Relaxed crystal structures

Ac2SnI2 (R-3m), relaxed in r2SCAN:
{"group": "R-3m", "cell": {"a": 4.846, "c": 33.979}, "sites": [["Ac", "6c", 0, 0, 0.3874], ["Sn", "3a", 0, 0, 0], ["I", "6c", 0, 0, 0.2197]]}

ZrSnF6 (R-3), relaxed in r2SCAN:
{"group": "R-3", "cell": {"a": 6.155, "c": 15.24}, "sites": [["Zr", "3a", 0, 0, 0], ["Sn", "3b", 0, 0, 0.5], ["F", "18f", 0.2062, 0.303, 0.0764]]}

ZrSnF6 (Fm-3m), relaxed in HSEsol:
{"group": "Fm-3m", "cell": {"a": 8.775}, "sites": [["Zr", "4a", 0, 0, 0], ["Sn", "4b", 0.5, 0.5, 0.5], ["F", "24e", 0.228, 0, 0]]}
